Relaxed point defects in Y2Ge5 (Pmmn)

Each is one defect in a periodic cell, named by the atoms that it adds and removes. Nearby atoms may have rearranged, and its site needn't be the most stable one. Unless it was free, the lattice is the bulk crystal's, which may come from another functional.

Fe in place of one Y atom (FeGe60Y23, net moment 3.1 μB), relaxed in r2SCAN:
84
Lattice="3.8967 -8.0215 0 7.7935 8.0215 0 15.5869 20.0538 18.8324" pbc="T T T"
Ge 10.814 0.999 0
Ge 4.916 -5.072 0.095
Ge 4.906 -1.034 0.095
Ge 8.779 -1.005 0.103
Ge 1.026 -0.918 0.091
Ge 4.915 3.028 0.091
Ge 8.768 3.028 0.104
Fe 9.127 9.027 1.844
Y 4.868 1.009 2.343
Y 4.818 -2.989 2.39
Y 8.766 1 2.379
Y 4.856 5.013 2.39
Y 8.763 5.003 2.389
Ge 10.591 7.129 3.241
Ge 10.587 10.931 3.214
Ge 6.798 -1.006 3.33
Ge 10.738 2.941 3.336
Ge 6.804 3.012 3.342
Ge 6.853 7.09 3.323
Ge 8.756 -0.999 4.904
Ge 8.757 3 4.916
Ge 12.644 3.002 4.927
Ge 8.743 7.018 4.941
Ge 12.596 7.05 4.853
Ge 12.589 11.004 4.852
Y 10.691 0.999 5.91
Y 6.784 5.004 5.898
Y 10.693 5.021 5.899
Y 14.568 5.009 5.89
Y 10.685 9.025 5.918
Y 14.584 9.023 5.892
Ge 10.699 3.006 8.166
Ge 8.746 5.016 8.205
Ge 12.644 5.011 8.203
Ge 10.693 7.019 8.171
Ge 14.601 7.022 8.159
Ge 8.745 9.026 8.211
Ge 12.647 9.024 8.204
Ge 16.537 9.034 8.206
Ge 10.693 11.033 8.168
Ge 14.601 11.024 8.162
Ge 12.635 13.042 8.193
Ge 14.598 15.036 8.168
Ge 14.611 7.016 10.627
Ge 10.718 11.028 10.634
Ge 14.609 11.032 10.63
Ge 18.507 11.031 10.631
Ge 14.613 15.034 10.634
Ge 18.509 15.031 10.636
Ge 12.654 5.014 10.671
Ge 12.653 9.027 10.668
Ge 16.551 9.024 10.671
Ge 12.654 13.034 10.663
Ge 16.556 13.037 10.673
Ge 16.552 17.045 10.673
Y 12.67 11.03 12.936
Y 16.567 11.035 12.936
Y 12.671 15.04 12.935
Y 16.566 15.04 12.938
Y 20.465 15.038 12.933
Y 16.568 19.053 12.936
Ge 14.622 9.024 13.919
Ge 14.625 13.035 13.937
Ge 18.521 13.034 13.934
Ge 18.519 17.041 13.93
Ge 14.623 17.05 13.925
Ge 18.52 21.057 13.933
Ge 16.573 9.029 15.506
Ge 16.58 13.033 15.528
Ge 20.469 13.034 15.525
Ge 20.474 17.034 15.511
Ge 16.57 17.05 15.516
Ge 20.469 21.056 15.522
Y 18.521 11.025 16.506
Y 18.517 15.047 16.506
Y 22.431 15.047 16.48
Y 18.537 19.031 16.479
Y 22.419 19.048 16.499
Y 22.423 23.065 16.495
Ge 18.562 21.052 18.727
Ge 18.513 17.048 18.819
Ge 22.417 17.028 18.799
Ge 22.437 21.056 18.783
Ge 22.396 25.061 18.807

Fe in place of one Ge atom (FeGe59Y24, net moment 3.4 μB), relaxed in r2SCAN:
84
Lattice="3.8967 -8.0215 0 7.7935 8.0215 0 15.5869 20.0538 18.8324" pbc="T T T"
Ge 4.881 -5.016 0.08
Ge 0.983 -1.004 0.077
Ge 4.875 -1.005 0.073
Ge 8.78 -1.007 0.077
Ge 4.881 3.002 0.077
Ge 8.774 3.001 0.077
Y 4.87 -3.014 2.361
Y 4.873 0.991 2.366
Y 8.769 0.99 2.364
Y 4.872 5.008 2.36
Y 8.775 5.008 2.354
Y 8.772 9.015 2.367
Ge 6.817 -1.02 3.318
Ge 6.821 3 3.293
Ge 10.72 3.003 3.318
Ge 6.824 7.005 3.329
Ge 10.718 7.004 3.34
Ge 10.716 11.027 3.32
Ge 8.761 -1.023 4.909
Ge 8.766 3.002 4.893
Ge 12.667 2.995 4.915
Ge 8.767 7.017 4.93
Ge 12.674 6.993 4.925
Ge 12.67 11.02 4.894
Y 10.691 0.992 5.851
Y 6.816 4.983 5.883
Y 10.713 4.996 5.91
Y 14.623 4.993 5.924
Y 10.743 9.01 5.852
Y 14.616 9.019 5.893
Ge 11.031 2.87 8.134
Ge 10.593 7.097 8.14
Ge 10.24 10.835 8.142
Ge 14.69 15.036 8.127
Ge 8.756 5.082 8.188
Ge 12.645 5.109 8.212
Ge 14.593 7.044 8.166
Ge 12.667 9.031 8.189
Ge 16.55 9.089 8.186
Ge 14.61 11.022 8.16
Ge 12.743 13.234 8.193
Fe 8.682 8.858 8.476
Ge 14.611 7.018 10.628
Ge 16.576 9.043 10.648
Ge 14.606 11.045 10.615
Ge 18.541 11.015 10.591
Ge 10.704 11.063 10.572
Ge 12.592 13.017 10.643
Ge 14.69 15.146 10.6
Ge 18.48 15.077 10.61
Ge 12.674 5.028 10.683
Ge 12.641 9.054 10.655
Ge 16.561 13.046 10.657
Ge 16.574 17.053 10.895
Y 12.662 11.03 12.917
Y 16.571 11.034 12.904
Y 12.679 15.053 12.908
Y 20.46 15.059 12.917
Y 16.57 15.015 12.991
Y 16.576 19.08 12.973
Ge 14.621 9.032 13.911
Ge 14.614 13.024 13.916
Ge 18.518 13.035 13.924
Ge 14.623 17.048 13.921
Ge 18.515 17.054 13.929
Ge 18.523 21.079 13.912
Ge 16.565 9.024 15.507
Ge 16.566 13.028 15.509
Ge 20.469 13.043 15.508
Ge 16.567 17.045 15.516
Ge 20.471 17.049 15.509
Ge 20.464 21.057 15.499
Y 18.517 11.028 16.467
Y 18.518 15.041 16.47
Y 22.412 15.044 16.47
Y 22.412 19.047 16.472
Y 18.517 19.053 16.468
Y 22.41 23.058 16.467
Ge 18.515 17.04 18.752
Ge 22.407 17.039 18.764
Ge 26.302 21.05 18.754
Ge 18.512 21.05 18.757
Ge 22.406 21.055 18.755
Ge 22.401 25.064 18.753
